Relaxed crystal structures

Mn2Fe2N (P4/mmm), relaxed in r2SCAN:
{"group": "P4/mmm", "cell": {"a": 3.852, "c": 3.867}, "sites": [["Mn", "1a", 0, 0, 0], ["Mn", "1c", 0.5, 0.5, 0], ["Fe", "2e", 0, 0.5, 0.5], ["N", "1d", 0.5, 0.5, 0.5]]}

VFe2 (I4/mmm), relaxed in r2SCAN:
{"group": "I4/mmm", "cell": {"a": 2.941, "c": 8.515}, "sites": [["V", "2a", 0, 0, 0], ["Fe", "4e", 0, 0, 0.3334]]}

TaFe2 (I4/mmm), relaxed in r2SCAN:
{"group": "I4/mmm", "cell": {"a": 3.068, "c": 8.671}, "sites": [["Ta", "2a", 0, 0, 0], ["Fe", "4e", 0, 0, 0.3267]]}

WReFe (P3m1), relaxed in r2SCAN:
{"group": "P3m1", "cell": {"a": 4.336, "c": 2.648}, "sites": [["Fe", "1a", 0, 0, 0], ["W", "1b", "1/3", "2/3", 0.3375], ["Re", "1c", "2/3", "1/3", 0.6623]]}

W2ReFe2 (R-3m), relaxed in r2SCAN:
{"group": "R-3m", "cell": {"a": 4.291, "c": 13.372}, "sites": [["Re", "3a", 0, 0, 0], ["Fe", "6c", 0, 0, 0.1966], ["W", "6c", 0, 0, 0.3997]]}
